Relaxed structures from a DFT study of the etch step (*Si)2(*SiH)Si(NH2) + HF(g) → (*Si)(*SiH)SiF(NH2) + *SiH (HF breaking the Si-Si back bond) on Si(100)-(2×1), with one NH2 and one H on each dimer, and every NH2 on the same side of the row

They can include metastable forms, forms that only their symmetry keeps from distorting, and reference structures, such as a clean host or a free molecule. Many lattices were held, and may come from another functional. Learned potentials proposed many of the starting structures, and made any amorphous part.

A slab (1 F, 29 H, 4 N and 56 Si atoms), relaxed in r2SCAN+rVV10 with the first 32 atoms held:
90
Lattice="10.8715 0 0 0 10.8715 0 0 0 25" pbc="T T F"
H 0.806 0.806 6.005
H 6.239 0.804 6
H 1.912 1.912 6.005
H 7.35 1.914 6
H 3.524 3.524 6.005
H 8.957 3.522 6
H 4.63 4.63 6.005
H 10.068 4.632 6
H 0.804 6.239 6
H 6.242 6.242 6.005
H 7.348 7.348 6.005
H 1.914 7.35 6
H 3.522 8.957 6
H 8.959 8.959 6.005
H 4.632 10.068 6
H 10.066 10.066 6.005
Si 0 0 6.928
Si 5.436 0 6.928
Si 2.718 2.718 6.928
Si 8.154 2.718 6.928
Si 0 5.436 6.928
Si 5.436 5.436 6.928
Si 2.718 8.154 6.928
Si 8.154 8.154 6.928
Si 4.077 1.359 8.287
Si 9.513 1.359 8.287
Si 1.359 4.077 8.287
Si 6.795 4.077 8.287
Si 4.077 6.795 8.287
Si 9.513 6.795 8.287
Si 1.359 9.513 8.287
Si 6.795 9.513 8.287
Si 2.728 0.01 9.633
Si 8.127 0.023 9.638
Si 5.441 2.698 9.645
Si 8.201 5.404 9.649
Si 2.69 5.454 9.646
Si 0.023 8.114 9.638
Si 5.419 8.171 9.633
Si 10.855 2.744 9.654
Si 4.049 4.065 10.936
Si 6.807 6.783 10.903
Si 9.506 9.493 10.894
Si 1.369 1.386 10.953
Si 4.079 9.547 11.02
Si 6.788 1.366 11.068
Si 9.553 4.086 11.119
Si 1.356 6.782 11.092
Si 5.437 5.425 12.204
Si 8.166 8.128 12.228
Si 10.866 10.846 12.197
Si 2.719 2.734 12.331
Si 2.716 8.215 12.39
Si 8.14 2.728 12.462
Si 5.443 10.847 12.451
Si 0.058 5.422 12.582
Si 9.533 1.227 13.642
Si 4.188 6.837 13.573
Si 4.013 1.363 13.733
Si 6.703 4.154 13.716
Si 9.428 6.853 13.748
Si 6.863 9.412 13.697
Si 1.265 9.563 13.693
Si 1.442 3.94 13.93
H 3.232 5.908 14.238
Si 2.164 0.473 14.911
Si 7.611 5.943 14.949
Si 10.345 8.661 14.936
Si 8.632 10.361 14.934
Si 0.352 2.128 14.959
Si 5.064 3.048 14.993
Si 5.916 7.664 14.952
Si 3.078 4.164 15.73
H 5.674 2.489 16.246
H 2.536 0.072 16.311
H 10.734 8.315 16.338
H 7.966 5.566 16.351
N 10.519 2.502 16.488
F 3.341 5.581 16.472
N 8.303 0.043 16.56
H 7.647 0.816 16.623
N 5.555 8.18 16.575
H 5.085 9.074 16.658
H 9.916 1.791 16.891
H 2.491 2.277 17.101
N 2.52 3.288 17.121
H 5.063 7.504 17.15
H 0.24 2.946 17.179
H 8.009 10.195 17.212
H 2.916 3.603 17.999

A slab (1 F, 29 H, 4 N and 56 Si atoms), relaxed in r2SCAN+rVV10 with the first 32 atoms held:
90
Lattice="10.8715 0 0 0 10.8715 0 0 0 25" pbc="T T F"
H 0.806 0.806 6.005
H 6.239 0.804 6
H 1.912 1.912 6.005
H 7.35 1.914 6
H 3.524 3.524 6.005
H 8.957 3.522 6
H 4.63 4.63 6.005
H 10.068 4.632 6
H 0.804 6.239 6
H 6.242 6.242 6.005
H 7.348 7.348 6.005
H 1.914 7.35 6
H 3.522 8.957 6
H 8.959 8.959 6.005
H 4.632 10.068 6
H 10.066 10.066 6.005
Si 0 0 6.928
Si 5.436 0 6.928
Si 2.718 2.718 6.928
Si 8.154 2.718 6.928
Si 0 5.436 6.928
Si 5.436 5.436 6.928
Si 2.718 8.154 6.928
Si 8.154 8.154 6.928
Si 4.077 1.359 8.287
Si 9.513 1.359 8.287
Si 1.359 4.077 8.287
Si 6.795 4.077 8.287
Si 4.077 6.795 8.287
Si 9.513 6.795 8.287
Si 1.359 9.513 8.287
Si 6.795 9.513 8.287
Si 8.131 0.024 9.643
Si 5.461 2.698 9.643
Si 10.847 2.741 9.641
Si 8.171 5.413 9.642
Si 2.696 5.46 9.643
Si 0.024 8.134 9.642
Si 5.413 8.176 9.643
Si 2.741 10.844 9.64
Si 1.355 1.353 10.91
Si 4.083 4.084 10.919
Si 6.792 6.795 10.922
Si 9.514 9.515 10.918
Si 6.796 1.361 11.081
Si 9.507 4.074 11.077
Si 1.364 6.8 11.08
Si 4.075 9.508 11.081
Si 0 0.003 12.24
Si 2.729 2.703 12.213
Si 8.161 8.149 12.229
Si 5.434 5.443 12.253
Si 8.158 2.714 12.487
Si 10.87 5.437 12.463
Si 2.726 8.147 12.491
Si 5.443 10.861 12.471
Si 9.6 1.295 13.741
Si 4.01 1.424 13.711
Si 1.437 3.997 13.679
Si 6.728 4.153 13.73
Si 9.442 6.861 13.72
Si 6.889 9.444 13.711
Si 1.285 9.584 13.723
Si 4.175 6.744 13.766
Si 2.215 0.507 14.93
Si 4.931 3.214 14.928
Si 3.222 4.915 14.908
Si 7.654 5.941 14.95
Si 10.358 8.66 14.931
Si 0.535 2.239 14.961
Si 5.989 7.687 14.999
Si 8.664 10.386 14.969
H 2.592 0.139 16.332
H 5.274 2.843 16.335
H 8.054 5.559 16.339
H 10.741 8.278 16.328
N 0.288 2.785 16.605
N 2.801 5.296 16.605
N 5.772 8.214 16.633
N 8.332 10.859 16.608
H 7.9 0.893 16.748
H 10.511 3.557 16.716
H 2.26 6.151 16.704
H 5.227 9.054 16.789
H 2.256 4.545 17.031
H 7.861 10.168 17.182
H 0.041 2.065 17.275
H 5.515 7.486 17.297
H 4.129 5.488 17.354
F 5.033 5.635 17.755

A slab (1 F, 29 H, 4 N and 56 Si atoms), relaxed in r2SCAN+rVV10 with the first 32 atoms held:
90
Lattice="10.8715 0 0 0 10.8715 0 0 0 25" pbc="T T F"
H 0.806 0.806 6.005
H 6.239 0.804 6
H 1.912 1.912 6.005
H 7.35 1.914 6
H 3.524 3.524 6.005
H 8.957 3.522 6
H 4.63 4.63 6.005
H 10.068 4.632 6
H 0.804 6.239 6
H 6.242 6.242 6.005
H 7.348 7.348 6.005
H 1.914 7.35 6
H 3.522 8.957 6
H 8.959 8.959 6.005
H 4.632 10.068 6
H 10.066 10.066 6.005
Si 0 0 6.928
Si 5.436 0 6.928
Si 2.718 2.718 6.928
Si 8.154 2.718 6.928
Si 0 5.436 6.928
Si 5.436 5.436 6.928
Si 2.718 8.154 6.928
Si 8.154 8.154 6.928
Si 4.077 1.359 8.287
Si 9.513 1.359 8.287
Si 1.359 4.077 8.287
Si 6.795 4.077 8.287
Si 4.077 6.795 8.287
Si 9.513 6.795 8.287
Si 1.359 9.513 8.287
Si 6.795 9.513 8.287
Si 8.132 0.022 9.642
Si 5.456 2.696 9.64
Si 10.848 2.743 9.643
Si 8.175 5.417 9.643
Si 2.692 5.459 9.643
Si 0.022 8.129 9.641
Si 5.414 8.176 9.644
Si 2.743 10.848 9.64
Si 1.365 1.362 10.912
Si 4.077 4.077 10.915
Si 6.797 6.798 10.923
Si 9.509 9.505 10.916
Si 6.794 1.361 11.074
Si 9.518 4.088 11.08
Si 1.353 6.793 11.082
Si 4.073 9.508 11.081
Si 2.719 2.721 12.234
Si 5.435 5.434 12.231
Si 8.164 8.145 12.249
Si 0.013 10.858 12.217
Si 8.154 2.727 12.464
Si 0 5.438 12.497
Si 2.721 8.138 12.478
Si 5.445 10.863 12.472
Si 9.587 1.282 13.682
Si 4.016 1.428 13.708
Si 1.449 4.014 13.734
Si 6.734 4.161 13.719
Si 4.154 6.713 13.724
Si 6.88 9.445 13.728
Si 1.283 9.569 13.716
Si 9.438 6.863 13.758
Si 2.22 0.495 14.906
Si 0.512 2.193 14.896
Si 4.944 3.222 14.917
Si 3.239 4.928 14.985
Si 7.628 5.954 14.959
Si 5.929 7.674 14.96
Si 10.364 8.667 14.957
Si 8.677 10.396 14.956
H 2.569 0.153 16.324
H 5.316 2.839 16.32
H 7.961 5.57 16.361
H 10.745 8.322 16.36
H 10.681 4.176 16.533
F 10.732 5.173 16.473
N 8.384 0.102 16.587
N 10.86 2.641 16.551
N 2.863 5.32 16.633
N 5.566 8.187 16.587
H 7.662 0.812 16.661
H 5.158 9.111 16.671
H 1.887 5.508 16.845
H 10.073 2.071 16.862
H 5.007 7.541 17.134
H 0.726 2.526 17.242
H 8.184 10.252 17.272
H 3.292 4.772 17.366

A slab (1 F, 29 H, 4 N and 56 Si atoms), relaxed in r2SCAN+rVV10 with the first 32 atoms held:
90
Lattice="10.8715 0 0 0 10.8715 0 0 0 25" pbc="T T F"
H 0.806 0.806 6.005
H 6.239 0.804 6
H 1.912 1.912 6.005
H 7.35 1.914 6
H 3.524 3.524 6.005
H 8.957 3.522 6
H 4.63 4.63 6.005
H 10.068 4.632 6
H 0.804 6.239 6
H 6.242 6.242 6.005
H 7.348 7.348 6.005
H 1.914 7.35 6
H 3.522 8.957 6
H 8.959 8.959 6.005
H 4.632 10.068 6
H 10.066 10.066 6.005
Si 0 0 6.928
Si 5.436 0 6.928
Si 2.718 2.718 6.928
Si 8.154 2.718 6.928
Si 0 5.436 6.928
Si 5.436 5.436 6.928
Si 2.718 8.154 6.928
Si 8.154 8.154 6.928
Si 4.077 1.359 8.287
Si 9.513 1.359 8.287
Si 1.359 4.077 8.287
Si 6.795 4.077 8.287
Si 4.077 6.795 8.287
Si 9.513 6.795 8.287
Si 1.359 9.513 8.287
Si 6.795 9.513 8.287
Si 8.131 0.023 9.643
Si 5.457 2.696 9.639
Si 10.849 2.74 9.643
Si 8.175 5.415 9.642
Si 2.693 5.461 9.642
Si 0.021 8.133 9.641
Si 5.412 8.176 9.643
Si 2.741 10.847 9.642
Si 1.359 1.355 10.916
Si 4.075 4.076 10.912
Si 6.793 6.795 10.921
Si 9.515 9.515 10.92
Si 6.792 1.361 11.076
Si 9.512 4.078 11.079
Si 1.358 6.802 11.079
Si 4.073 9.507 11.082
Si 2.723 2.712 12.227
Si 5.433 5.43 12.233
Si 8.16 8.151 12.237
Si 0.013 10.859 12.241
Si 8.156 2.712 12.474
Si 0.005 5.436 12.473
Si 2.716 8.15 12.489
Si 5.435 10.869 12.472
Si 9.594 1.286 13.713
Si 3.994 1.416 13.716
Si 1.442 4.006 13.705
Si 6.722 4.142 13.717
Si 4.133 6.7 13.726
Si 9.449 6.868 13.725
Si 6.882 9.458 13.72
Si 1.3 9.587 13.747
Si 2.193 0.529 14.946
Si 0.481 2.257 14.947
Si 4.925 3.208 14.918
Si 7.647 5.94 14.923
Si 5.943 7.647 14.891
Si 10.375 8.655 14.946
Si 3.217 4.91 14.98
Si 8.689 10.377 14.967
H 2.579 0.185 16.347
H 5.301 2.841 16.324
H 7.976 5.603 16.345
H 10.715 8.286 16.355
N 10.827 2.846 16.485
N 5.436 8.148 16.547
N 2.787 5.257 16.629
F 2.896 8.215 16.558
H 3.895 8.243 16.566
N 8.42 10.86 16.62
H 7.769 0.733 16.831
H 2.6 6.232 16.85
H 5.854 9.028 16.837
H 0.553 3.51 16.962
H 10.392 2.199 17.129
H 5.654 7.46 17.262
H 3.34 4.826 17.356
H 8.442 10.171 17.357
